Relaxed surfaces of Ti5Si4 (Pnma)

Miller indices refer to the conventional cell with roughly a = 6.5 Å, b = 12.5 Å, c = 6.6 Å. A slab's termination, or an adsorbate's site, needn't be the most stable one. Unless it was free, the lattice is the bulk crystal's, which may come from another functional.

A (132) slab (80 Si and 100 Ti atoms), relaxed in r2SCAN:
180
Lattice="14.5676 0 0 2.7717 15.4261 0 0 0 26.8154" pbc="T T F"
Si 2.802 12.059 7.514
Ti 12.645 1.191 7.664
Ti 13.291 10.49 7.684
Si 3.421 8.557 8.047
Si 14.559 8.382 8.104
Si 4.909 0.652 8.212
Si 8.404 4.136 8.161
Si 1.832 4.86 8.177
Ti 9.969 10.314 8.196
Ti 7.536 6.443 8.304
Si 9.41 12.761 8.31
Si 8.608 0.237 8.399
Si 5.66 8.121 8.409
Ti 12.042 8.294 8.372
Ti 10.046 2.311 8.45
Ti 4.915 10.687 8.463
Ti 3.793 3.049 8.623
Si 9.588 7.864 8.618
Ti 15.468 13.515 8.618
Si 12.403 3.494 8.666
Ti 13.998 5.821 8.681
Ti 4.128 6.016 8.705
Ti 2.415 0.41 8.787
Ti 6.939 2.052 8.835
Ti 16.277 10.285 8.905
Si 7.587 11.242 8.921
Si 13.639 15.322 8.918
Si 14.427 0.151 8.97
Ti 14.926 2.743 9.05
Ti 7.038 13.675 8.96
Si 6.066 4.416 9.07
Ti 10.554 5.453 9.116
Ti 11.905 13.101 9.125
Ti 3.745 13.22 9.441
Ti 1.803 7.332 9.543
Si 11.816 10.501 9.78
Si 14.04 11.653 9.761
Ti 9.502 14.822 9.84
Ti 7.568 8.951 9.859
Si 12.3 6.836 10.445
Ti 4.183 8.618 10.55
Ti 12.525 1.313 10.59
Si 2.462 2.309 10.596
Si 10.667 3.328 10.645
Si 8.755 6.698 10.582
Ti 1.727 4.697 10.733
Ti 6.195 6.549 10.71
Ti 13.893 9.023 10.692
Si 3.653 11.066 10.745
Ti 4.382 0.715 10.755
Ti 9.546 11.809 10.844
Si 16.416 14.266 10.849
Ti 8.144 4.119 10.873
Si 5.551 14.159 10.896
Ti 9.273 0.96 11.079
Ti 13 4.381 11.081
Si 14.548 6.428 11.107
Ti 10.547 8.659 11.148
Si 3.701 6.249 11.154
Ti 13.909 13.951 11.176
Si 6.735 1.709 11.287
Ti 4.795 3.76 11.334
Ti 6.189 11.529 11.299
Ti 0.977 0.395 11.359
Si 1.842 9.411 11.367
Si 11.334 13.875 11.43
Ti 15.879 11.874 11.465
Si 7.828 13.732 11.479
Si 14.809 2.765 11.641
Ti 12.523 11.563 11.92
Ti 10.621 5.676 12.01
Si 6.078 8.822 12.095
Si 8.254 9.948 12.139
Ti 3.714 13.16 12.39
Ti 1.824 7.249 12.565
Si 6.502 5.112 12.825
Si 11.291 0.627 12.852
Si 4.869 1.671 13.013
Si 2.985 4.974 13.029
Ti 13.003 6.94 13.028
Ti 8.127 7.318 13.048
Ti 9.538 15.056 13.021
Ti 10.56 2.99 13.104
Si 12.474 9.368 13.083
Ti 2.329 2.432 13.33
Ti 15.008 4.861 13.26
Ti 3.747 10.13 13.272
Si 10.602 12.564 13.258
Ti 15.897 14.435 13.287
Si 8.77 4.696 13.429
Si 14.349 12.421 13.387
Ti 7.222 2.682 13.528
Ti 4.804 6.987 13.543
Ti 6.223 14.685 13.485
Si 12.517 4.553 13.558
Ti 8.111 12.255 13.555
Si 10.645 7.748 13.733
Ti 12.559 14.127 13.711
Si 0.91 0.02 13.803
Ti 13.581 2.061 13.795
Ti 14.992 9.799 13.768
Ti 10.116 10.177 13.787
Si 5.567 12.143 13.786
Si 9.056 1.063 13.964
Si 16.617 12.005 13.99
Ti 6.728 9.868 14.251
Ti 4.837 3.956 14.426
Si 14.866 7.169 14.676
Si 2.473 8.295 14.72
Ti 12.499 11.441 14.806
Ti 10.597 5.553 14.895
Si 8.311 14.351 15.175
Si 0.723 3.385 15.336
Si 11.785 3.242 15.385
Ti 7.24 5.243 15.351
Si 6.71 7.705 15.448
Ti 4.803 1.295 15.456
Ti 2.362 5.588 15.516
Ti 3.757 13.357 15.481
Si 16.384 15.408 15.528
Ti 9.21 3.166 15.639
Ti 11.074 0.731 15.737
Ti 12.572 8.458 15.667
Si 8.571 10.689 15.709
Si 4.85 10.868 15.661
Ti 10.119 12.736 15.734
Si 3.001 2.957 15.92
Ti 14.975 12.998 15.942
Si 6.704 2.851 15.966
Ti 13.574 5.308 15.971
Ti 1.398 0.976 16.06
Si 4.898 6.051 16.07
Ti 9.226 8.094 16.124
Ti 2.357 10.567 16.105
Ti 6.825 12.42 16.082
Ti 7.822 0.378 16.225
Si 14.364 10.419 16.234
Si 12.452 13.789 16.17
Si 6.089 14.807 16.219
Ti 4.369 8.498 16.265
Si 10.819 10.281 16.37
Ti 13.617 2.294 16.975
Si 11.303 6.616 17.035
Ti 15.551 8.166 16.956
Si 9.079 5.464 17.055
Ti 6.749 9.785 17.272
Ti 4.807 3.897 17.375
Ti 11.214 4.015 17.69
Ti 12.565 11.663 17.699
Si 2.485 12.701 17.745
Si 5.92 1.54 17.845
Ti 8.193 14.374 17.766
Si 9.48 1.795 17.898
Ti 1.514 3.441 17.855
Si 15.532 5.875 17.895
Ti 6.842 6.831 17.91
Ti 3.365 1.28 18.028
Ti 16.18 15.065 17.98
Ti 4.423 11.101 18.11
Ti 9.121 11.296 18.134
Si 10.716 13.622 18.149
Ti 7.651 3.601 18.198
Si 13.531 9.252 18.197
Ti 4.758 14.067 18.192
Si 11.739 1.453 18.417
Ti 3.637 6.43 18.353
Ti 11.077 8.822 18.443
Si 2.891 8.996 18.407
Ti 13.073 14.806 18.365
Si 13.709 4.356 18.506
Ti 15.583 10.673 18.511
Si 0.871 1.038 18.604
Ti 13.15 6.803 18.619
Si 6.72 12.257 18.639
Si 8.561 8.734 18.712
Si 14.715 12.981 18.654
Si 5.131 8.56 18.769
Ti 9.828 6.627 19.131
Ti 7.703 0.5 19.151
Si 5.749 5.057 19.302

A (231) slab (80 Si and 100 Ti atoms), relaxed in r2SCAN:
180
Lattice="14.7439 0 0 -3.0889 15.3657 0 0 0 26.6649" pbc="T T F"
Si 11.575 15.283 7.456
Ti -1.115 10.7 7.598
Ti 9.81 1.333 7.682
Si 11.017 3.46 7.837
Ti 1.495 1.725 8.004
Si -0.276 3.551 8.047
Si 12.581 6.848 8.047
Si 8.924 7.787 8.15
Ti 8.371 3.604 8.313
Ti 3.932 5.686 8.279
Si 9.673 11.376 8.256
Si 5.849 3.962 8.419
Si 1.928 4.164 8.442
Si 5.818 11.413 8.384
Si 7.936 14.729 8.387
Ti 6.273 1.414 8.645
Ti 10.323 5.851 8.595
Ti 4.852 9.021 8.644
Si 3.663 0.64 8.678
Ti 12.872 1.57 8.697
Ti 0.33 6.227 8.716
Ti 1.288 9.651 8.681
Ti 3.308 11.587 8.723
Si 0.669 12.052 8.717
Ti -1.231 13.891 8.655
Ti 11.144 9.128 8.837
Ti 7.821 9.853 8.819
Si 11.886 11.801 8.937
Ti 6.904 6.4 9.038
Si -0.917 8.621 8.954
Ti 10.238 13.871 9.025
Ti 5.399 14.054 8.991
Si 2.593 7.561 9.158
Ti 12.706 4.565 9.479
Ti 1.951 14.129 9.525
Si 8.537 1.401 9.742
Ti 3.78 3.004 9.732
Si 0.326 0.345 9.757
Ti 7.732 12.497 9.754
Ti 10.303 3.194 10.315
Si 5.079 5.109 10.421
Si 8.558 5.113 10.417
Si 6.607 8.46 10.541
Si 3.138 9.573 10.472
Ti 12.633 7.197 10.648
Ti 0.416 2.961 10.654
Ti 2.416 5.37 10.704
Ti -1.175 10.632 10.651
Si 5.026 1.009 10.828
Ti 10.149 11.235 10.822
Si 3.773 13.013 10.76
Ti 10.725 0.157 10.883
Ti 9.209 7.808 10.922
Si -0.115 13.156 10.862
Ti 6.868 3.175 10.995
Si -0.153 5.489 11.023
Ti 4.379 7.455 11.012
Si 12.51 2.406 11.12
Si 10.768 5.592 11.081
Ti 5.332 10.86 11.067
Ti -2.651 13.326 11.084
Ti 2.475 0.382 11.236
Ti 0.913 8.09 11.221
Ti 1.796 11.501 11.168
Si 7.951 10.291 11.413
Si 6.008 13.494 11.44
Si 9.405 13.548 11.391
Ti 7.297 0.097 11.461
Si 11.369 9.153 11.504
Ti 13.757 0.377 11.849
Ti 6.791 6.195 11.971
Si 9.105 1.912 12.114
Si 2.602 3.075 12.073
Ti 1.789 14.124 12.302
Ti 12.622 4.623 12.438
Si 11.952 11.218 12.73
Ti 4.323 4.863 12.815
Si -0.878 6.806 12.832
Si 2.589 6.818 12.826
Si 0.62 10.098 12.893
Ti 9.171 4.599 13.053
Ti 11.215 7.021 13.142
Ti 6.724 8.869 13.085
Ti 7.647 12.28 13.098
Si 13.908 2.622 13.167
Si -2.206 14.722 13.161
Ti 4.764 1.804 13.285
Ti 3.222 9.45 13.277
Ti 4.229 12.868 13.277
Si 8.684 14.819 13.268
Ti 0.946 4.824 13.38
Si 8.682 7.174 13.397
Ti -1.607 9.125 13.388
Ti -0.6 12.544 13.388
Si 6.547 4.005 13.498
Si 4.828 7.272 13.504
Ti 6.15 14.972 13.523
Ti 11.284 2.029 13.612
Ti 9.719 9.714 13.567
Ti 10.642 13.124 13.58
Si 2.001 11.896 13.772
Si 0.033 15.175 13.839
Si 3.5 15.187 13.833
Ti 1.388 1.764 13.85
Si 5.414 10.775 13.935
Ti 7.833 2.005 14.227
Ti 0.832 7.869 14.363
Si 3.109 3.553 14.592
Si 11.35 4.716 14.551
Ti 13.664 0.433 14.694
Ti 6.698 6.25 14.815
Ti 13.157 6.53 15.204
Si 11.358 8.499 15.225
Si 5.997 12.84 15.161
Si 7.961 8.445 15.274
Si 9.415 11.702 15.252
Ti 3.236 6.245 15.429
Ti 1.709 13.903 15.443
Si 7.944 4.222 15.545
Ti 0.825 10.492 15.497
Si 9.686 1.036 15.584
Si 5.864 1.139 15.642
Ti 5.273 8.667 15.581
Ti 12.033 11.133 15.598
Ti 13.587 3.453 15.67
Ti 8.157 14.185 15.743
Ti -1.757 14.539 15.652
Si 0.685 5.619 15.837
Ti 9.729 6.47 15.782
Si 2.737 8.838 15.803
Ti 7.216 10.758 15.843
Si -1.152 8.98 15.905
Ti 3.294 1.257 15.961
Ti 5.295 3.667 16.011
Ti 3.796 11.361 16.014
Ti 4.732 14.796 16.017
Si 10.759 13.534 16.123
Si 0.632 1.519 16.244
Si 11.897 1.514 16.248
Si -0.516 12.42 16.193
Ti 10.152 3.434 16.35
Ti 1.93 3.624 16.933
Si 11.918 5.227 16.923
Si 5.385 6.282 16.908
Ti 9.634 9.496 16.91
Ti 0.67 7.864 17.14
Ti 7.748 2.063 17.186
Si 0.029 14.432 17.507
Ti 13.55 0.228 17.627
Ti 7.128 8.123 17.64
Ti 11.967 7.939 17.674
Si 5.479 10.192 17.728
Si 3.539 13.372 17.71
Ti 9.545 12.14 17.846
Ti 6.222 12.865 17.828
Ti 5.381 0.4 17.949
Si 1.953 9.941 17.948
Ti -0.686 10.407 17.942
Ti 7.583 5.057 17.968
Ti -0.562 5.213 18.02
Si 2.048 5.988 17.987
Ti 3.853 8.102 18.009
Ti 1.334 12.342 17.984
Ti -2.23 12.973 18.021
Ti 10.132 0.776 18.07
Si 3.783 2.463 18.223
Si -0.139 2.666 18.246
Si 9.429 7.264 18.278
Si 11.548 10.58 18.281
Ti 1.779 0.942 18.386
Ti 12.083 3.024 18.352
Si 7.692 10.617 18.409
Si 8.442 14.206 18.514
Si 5.986 3.076 18.618
Si 4.785 15.145 18.618
Ti 4.216 4.902 18.661
Si 9.438 3.168 18.828
Ti 10.645 5.294 18.983
Ti 3.737 11.294 19.067
Si 5.791 6.71 19.209

A (241) slab (80 Si and 100 Ti atoms), relaxed in r2SCAN:
180
Lattice="14.7439 0 0 5.7107 17.1904 0 0 0 25.2671" pbc="T T F"
Si 5.619 14.105 7.495
Si 15.611 9.39 7.56
Ti 9.848 0.583 7.652
Si 11.767 9.298 7.661
Ti 4.729 11.709 7.713
Si 3.804 4.746 7.989
Si 14.901 5.697 7.951
Ti 9.249 9.551 8.024
Si 6.657 10.036 8.031
Ti 11.335 11.852 7.998
Ti 16.305 11.858 8.044
Ti 7.266 7.641 8.139
Ti 10.784 6.979 8.24
Si 17.824 9.764 8.163
Si 2.188 1.283 8.264
Ti 9.864 3.574 8.301
Ti 13.806 7.852 8.311
Si 11.563 14.755 8.271
Si 5.675 1.425 8.444
Ti 17.074 7.128 8.423
Ti 7.654 12.361 8.43
Si 18.126 13.726 8.399
Ti 6.665 16.279 8.351
Si 7.942 2.011 8.565
Ti 1.527 3.795 8.648
Ti 13.091 16.722 8.608
Ti 14.313 1.51 8.697
Si 11.786 1.835 8.691
Ti 6.283 4.137 8.694
Si 5.104 6.596 8.672
Si 8.515 5.597 8.896
Ti 12.869 4.391 8.991
Ti 13.67 10.564 8.96
Ti 17.958 16.453 9.242
Si 15.32 15.847 9.315
Ti 9.803 16.74 9.359
Si 7.999 14.622 9.51
Ti 3.893 2.65 9.683
Ti 13.552 13.685 9.67
Si 9.626 11.316 9.776
Si 9.071 7.765 9.979
Ti 4.742 8.844 9.959
Si 5.838 11.365 9.966
Ti 16.085 9.497 10.136
Ti 18.051 11.577 10.123
Ti 5.378 13.975 10.12
Si 12.56 6.678 10.181
Ti 10.24 13.754 10.176
Ti 9.7 1.127 10.305
Si 15.374 11.895 10.338
Ti 11.253 9.151 10.38
Ti 7.776 9.792 10.45
Si 11.929 11.763 10.441
Si 20.179 16.768 10.446
Si 11.017 3.307 10.497
Ti 3.802 5.448 10.492
Ti 16.711 14.122 10.508
Si 11.986 15.628 10.548
Si 14.503 3.325 10.554
Ti 8.335 3.606 10.714
Ti 10.329 5.722 10.739
Ti 15.147 6.088 10.681
Ti 1.489 1.42 10.781
Si 13.875 8.631 10.82
Ti 6.836 6.395 10.9
Ti 6.338 1.205 11.111
Si 5.767 3.771 11.085
Si 1.963 3.896 11.146
Si 2.55 7.508 11.084
Ti 7.728 12.563 11.219
Ti 12.798 1.489 11.38
Si 16.721 16.518 11.54
Si 3.706 0.739 11.635
Ti 7.617 15.703 11.788
Ti 12.719 4.614 11.904
Si 17.906 9.707 12.012
Si 18.485 13.246 12.034
Ti 14.125 15.987 12.011
Si 14.663 13.388 12.059
Ti 13.619 10.838 12.219
Si 6.564 8.624 12.297
Ti 10.16 11.451 12.323
Ti 12.116 13.554 12.28
Ti 18.964 15.736 12.378
Si 8.524 1.554 12.496
Ti 5.344 11.12 12.512
Ti 3.799 3.121 12.634
Si 8.521 5.357 12.603
Ti 16.582 11.724 12.603
Si 9.46 13.828 12.57
Ti 10.712 16.044 12.633
Si 5.051 5.337 12.697
Ti 12.672 7.441 12.664
Si 5.989 13.808 12.664
Si 0.276 0.421 12.771
Ti 9.166 8.045 12.755
Ti 10.29 3.429 12.889
Ti 4.351 7.714 12.944
Ti 2.394 5.611 12.987
Ti 15.636 8.328 13.048
Si 7.946 10.541 12.97
Si 14.591 5.777 13.208
Si 10.769 5.919 13.234
Ti 15.129 3.178 13.256
Si 11.348 9.459 13.255
Ti 16.535 14.551 13.363
Ti 6.893 3.463 13.479
Si 5.093 1.236 13.632
Si 12.533 2.647 13.727
Ti 10.746 0.485 13.887
Ti 6.782 6.602 14.048
Si 12.548 15.269 14.122
Ti 2.462 0.77 14.156
Si 11.96 11.657 14.183
Si 8.743 15.394 14.183
Si 15.379 10.534 14.448
Ti 7.674 12.771 14.367
Ti 7.311 0.554 14.486
Ti 18.925 13.443 14.528
Ti 14.107 13.077 14.586
Ti 6.175 15.559 14.553
Si 2.524 3.537 14.719
Si 14.751 15.84 14.713
Si 9.075 2.397 14.821
Ti 12.543 5.043 14.759
Si 2.582 7.403 14.826
Ti 6.735 9.373 14.817
Ti 10.708 13.717 14.775
Si 18.237 15.858 14.77
Si 13.88 7.27 14.929
Ti 18.001 10.014 14.887
Ti 13.844 0.848 14.962
Ti 9.132 5.19 15.147
Ti 4.27 5.411 15.091
Ti 11.203 7.588 15.144
Ti 13.169 9.668 15.131
Si 16.695 12.487 15.086
Si 8.672 7.8 15.301
Ti 9.768 10.321 15.308
Si 5.44 11.4 15.289
Si 4.884 7.849 15.491
Ti 15.702 5.48 15.597
Ti 10.618 16.515 15.584
Si 6.511 4.543 15.757
Ti 4.707 2.425 15.908
Ti 11.296 2.712 16.025
Si 13.934 3.318 15.952
Ti 15.584 8.601 16.307
Ti 16.386 14.774 16.276
Si 5.996 13.568 16.372
Si 11.757 0.139 16.576
Ti 9.231 0.465 16.57
Si 9.406 12.57 16.595
Ti 8.227 15.028 16.573
Ti 12.983 15.37 16.619
Ti 1.419 2.443 16.659
Si 6.568 17.154 16.702
Si 3.124 0.55 16.823
Ti 6.857 6.804 16.837
Ti 12.18 12.037 16.844
Ti 7.846 2.886 16.916
Si 11.128 5.439 16.868
Si 6.612 0.692 17.003
Si 2.948 4.41 16.996
Ti 15.449 11.313 16.956
Ti 18.47 12.186 17.027
Ti 19.39 15.591 16.966
Si 11.43 9.401 17.104
Ti 7.245 11.524 17.128
Ti 12.949 7.307 17.223
Si 7.853 9.129 17.236
Ti 5.261 9.614 17.243
Ti 3.175 7.313 17.269
Si 14.353 13.468 17.316
Si 10.707 14.419 17.278
Ti 13.695 1.391 17.615
Ti 9.782 7.456 17.554
Si 17.488 9.867 17.606
Si 13.643 9.775 17.707
Si 8.891 5.06 17.773

A (201) slab (64 Si and 80 Ti atoms), relaxed in r2SCAN:
144
Lattice="12.6384 0 0 0 14.7439 0 0 0 26.6044" pbc="T T F"
Si 3.16 3.604 7.341
Si 3.16 0.178 7.358
Ti 9.479 14.201 7.936
Si 6.832 14.607 7.9
Si 12.126 14.607 7.9
Ti 1.328 1.834 8.173
Ti 4.991 1.834 8.173
Si 9.479 11.69 8.18
Si 9.479 7.566 8.346
Ti 3.16 10.799 8.384
Si 0.504 10.987 8.422
Si 5.815 10.987 8.422
Ti 1.587 13.289 8.482
Ti 4.732 13.289 8.482
Ti 1.113 8.529 8.783
Ti 5.206 8.529 8.783
Ti 7.954 9.639 8.843
Ti 11.003 9.639 8.843
Ti 1.683 4.981 8.889
Ti 4.636 4.981 8.889
Si 6.802 3.774 9.282
Si 12.155 3.774 9.282
Si 3.16 6.952 9.307
Ti 7.956 1.529 9.386
Ti 11.002 1.529 9.386
Ti 9.479 3.92 9.377
Si 3.16 2.981 9.639
Ti 7.526 6.383 9.663
Ti 11.431 6.383 9.663
Ti 7.55 12.787 9.806
Ti 11.407 12.787 9.806
Ti 3.16 0.421 9.934
Si 0.435 0.283 10.101
Si 5.884 0.283 10.101
Si 3.16 9.115 10.293
Si 3.16 12.47 10.266
Si 9.479 10.981 10.426
Si 9.479 14.465 10.483
Si 6.83 8.557 10.791
Si 12.128 8.557 10.791
Ti 9.479 8.349 10.891
Ti 1.201 10.715 10.978
Ti 5.118 10.715 10.978
Si 9.479 5.799 11.165
Si 9.479 1.99 11.286
Ti 1.207 2.481 11.327
Ti 5.112 2.481 11.327
Ti 3.16 4.915 11.297
Si 0.519 5.093 11.269
Si 5.8 5.093 11.269
Ti 1.594 7.345 11.4
Ti 4.725 7.345 11.4
Ti 7.888 3.842 11.774
Ti 11.069 3.842 11.774
Ti 1.607 13.741 11.867
Ti 4.713 13.741 11.867
Ti 7.536 0.375 12.325
Ti 11.421 0.375 12.325
Ti 7.928 10.291 12.296
Ti 11.03 10.291 12.296
Ti 9.479 12.7 12.334
Si 3.16 0.896 12.38
Si 6.807 12.505 12.376
Si 12.15 12.505 12.376
Si 3.16 11.775 12.566
Ti 7.539 6.867 12.793
Ti 11.419 6.867 12.793
Ti 3.16 9.25 12.85
Si 0.479 9.096 13.005
Si 5.84 9.096 13.005
Si 3.16 3.133 13.153
Si 3.16 6.607 13.208
Si 9.479 5.048 13.396
Si 9.479 8.522 13.451
Si 6.799 2.559 13.599
Si 12.159 2.559 13.599
Ti 9.479 2.405 13.755
Ti 1.22 4.787 13.811
Ti 5.099 4.787 13.811
Si 9.479 14.623 14.038
Si 9.479 10.759 14.225
Si 0.488 13.893 14.229
Si 5.831 13.893 14.229
Ti 1.609 1.364 14.309
Ti 4.711 1.364 14.309
Ti 1.217 11.28 14.279
Ti 5.102 11.28 14.279
Ti 3.16 13.699 14.27
Ti 7.926 12.658 14.737
Ti 11.032 12.658 14.737
Ti 1.569 7.813 14.83
Ti 4.75 7.813 14.83
Ti 7.913 4.31 15.205
Ti 11.044 4.31 15.205
Si 6.838 6.562 15.336
Si 12.119 6.562 15.336
Ti 9.479 6.74 15.308
Ti 7.526 9.174 15.277
Ti 11.431 9.174 15.277
Si 3.16 9.665 15.319
Si 3.16 5.856 15.44
Ti 7.521 0.94 15.627
Ti 11.437 0.94 15.627
Ti 3.16 3.306 15.714
Si 0.51 3.098 15.813
Si 5.809 3.098 15.813
Si 3.16 11.934 16.121
Si 3.16 0.674 16.179
Si 9.479 2.54 16.311
Si 9.479 13.929 16.338
Si 6.754 11.372 16.503
Si 12.203 11.372 16.503
Ti 9.479 11.234 16.671
Ti 1.231 13.612 16.799
Ti 5.088 13.612 16.799
Ti 1.207 5.272 16.941
Ti 5.112 5.272 16.941
Si 9.479 8.674 16.965
Ti 3.16 7.735 17.227
Ti 1.637 10.126 17.218
Ti 4.682 10.126 17.218
Si 9.479 4.703 17.298
Si 0.483 7.881 17.322
Si 5.836 7.881 17.322
Ti 8.002 6.673 17.716
Ti 10.955 6.673 17.716
Ti 1.635 2.016 17.761
Ti 4.684 2.016 17.761
Ti 7.432 3.126 17.821
Ti 11.525 3.126 17.821
Ti 7.906 13.11 18.123
Ti 11.051 13.11 18.123
Si 6.823 0.668 18.182
Si 12.134 0.668 18.182
Ti 9.479 0.856 18.22
Si 3.16 4.089 18.258
Ti 7.648 9.821 18.432
Ti 11.31 9.821 18.432
Si 3.16 14.709 18.425
Si 0.512 11.792 18.704
Si 5.807 11.792 18.704
Ti 3.16 12.198 18.668
Si 9.479 11.477 19.247
Si 9.479 8.051 19.264

A (131) slab (64 Si and 80 Ti atoms), relaxed in r2SCAN:
144
Lattice="9.2693 0 0 4.356 18.7875 0 0 0 28.3049" pbc="T T F"
Si 11.985 18.289 7.183
Ti 12.134 15.796 7.554
Ti 9.243 1.246 7.894
Ti 5.073 17.323 8.19
Ti 9.809 17.332 8.23
Ti 6.209 1.49 8.412
Ti 5.767 14.342 8.588
Ti 9.11 14.402 8.595
Si 8.223 3.276 8.737
Si 7.428 16.475 8.742
Si 3.838 2.875 8.81
Si 7.122 6.784 9.038
Ti 5.976 4.372 9.086
Si 4.821 6.801 9.201
Si 5.117 11.9 9.246
Si 9.74 12.078 9.238
Ti 3.138 0.29 9.388
Si 3.276 10.323 9.545
Ti 12.096 13.134 9.568
Si 10.978 15.532 9.743
Ti 5.927 9.188 9.78
Si 4.056 15.59 9.818
Ti 12.095 17.839 9.769
Si 8.45 10.063 9.866
Si 0.668 0.392 10.039
Ti 1.429 3.134 9.966
Si 1.515 5.901 10.023
Ti 9.047 7.753 10.269
Si 5.571 0.094 10.354
Ti 7.406 12.204 10.424
Si 7.418 14.729 10.459
Ti 8.437 5.05 10.621
Ti 3.778 4.993 10.651
Ti 3.105 8 10.748
Ti 9.048 16.57 10.907
Ti 7.722 1.884 10.962
Ti 5.921 16.877 11.139
Ti 4.537 2.213 11.189
Ti 5.175 13.82 11.297
Ti 9.792 13.848 11.281
Ti 6.118 6.573 11.448
Ti 10.605 10.812 11.395
Si 6.238 4.087 11.565
Ti 4.49 11.03 11.649
Si 8.063 18.639 11.925
Si 12.109 13.059 12.072
Si 12.996 18.4 12.056
Ti 12.178 15.68 12.245
Ti 1.549 1.046 12.273
Si 9.493 3.343 12.313
Si 2.616 3.375 12.295
Si 5.167 8.719 12.316
Si 10.117 8.45 12.455
Ti 7.619 9.593 12.502
Si 8.244 6.862 12.629
Ti 1.441 5.744 12.764
Si 3.919 6.613 12.842
Si 6.453 12.016 12.833
Si 8.802 12.05 12.813
Ti 7.527 14.331 12.921
Ti 10.529 18.502 13.018
Si 6.237 2.347 13.187
Si 9.709 15.75 13.163
Si 5.389 15.522 13.347
Ti 4.57 4.33 13.519
Si 2.856 11.268 13.579
Ti 2.98 8.77 13.709
Ti 7.729 4.572 13.84
Ti 3.899 1.595 13.919
Ti 8.552 1.557 13.914
Ti 4.555 13.143 14.002
Ti 7.579 17.284 14.077
Ti 10.588 13.434 14.228
Ti 4.343 17.574 14.303
Ti 9.912 10.335 14.386
Ti 5.259 10.374 14.391
Ti 6.082 7.358 14.465
Ti 1.561 3.16 14.595
Si 1.686 0.663 14.726
Ti 9.241 7.6 14.786
Si 12.778 15.196 14.958
Si 7.574 9.583 15.118
Si 8.458 14.968 15.142
Ti 7.638 12.216 15.287
Ti 10.64 16.387 15.384
Si 9.892 5.317 15.462
Ti 3.101 6.186 15.541
Si 9.365 18.668 15.492
Si 11.714 18.702 15.472
Si 5.567 5.069 15.676
Ti 6.192 2.337 15.803
Si 3.694 3.48 15.85
Si 8.644 3.211 15.989
Si 4.318 8.587 15.992
Si 11.195 8.555 16.01
Ti 2.993 10.884 16.032
Ti 5.989 15.038 16.06
Si 5.171 12.318 16.249
Si 6.058 17.659 16.233
Si 10.105 12.079 16.379
Ti 9.322 0.9 16.656
Si 7.573 7.843 16.739
Ti 3.207 1.118 16.91
Ti 7.693 5.357 16.857
Ti 8.376 16.87 17.024
Ti 12.992 16.898 17.008
Ti 9.274 9.718 17.116
Ti 12.246 13.841 17.165
Ti 6.089 10.046 17.342
Ti 9.119 14.148 17.398
Ti 1.436 3.931 17.557
Ti 5.374 6.88 17.684
Ti 10.033 6.937 17.654
Si 10.749 15.989 17.846
Ti 10.761 18.514 17.881
Ti 4.764 4.178 18.036
Si 8.24 11.836 17.951
Si 3.027 6.03 18.282
Ti 3.113 8.797 18.339
Si 3.874 11.539 18.266
Si 5.361 1.867 18.439
Ti 7.884 2.743 18.525
Ti 6.072 12.879 18.536
Si 4.842 15.128 18.487
Si 7.189 15.186 18.561
Ti 6.071 17.584 18.737
Si 1.266 1.608 18.759
Ti 10.673 11.64 18.916
Si 8.694 0.03 19.059
Si 8.99 5.129 19.104
Si 8.427 18.64 19.067
Ti 7.835 7.558 19.219
Si 6.689 5.146 19.267
Si 9.973 9.055 19.495
Si 5.588 8.654 19.568
Si 10.739 14.243 19.563
Ti 9.057 16.316 19.71
Ti 12.4 16.376 19.717
Ti 7.602 10.44 19.893
Ti 3.825 13.395 20.115
Ti 8.358 13.386 20.075
Ti 4.568 10.684 20.41
Ti 6.033 14.922 20.751
Si 6.183 12.429 21.122
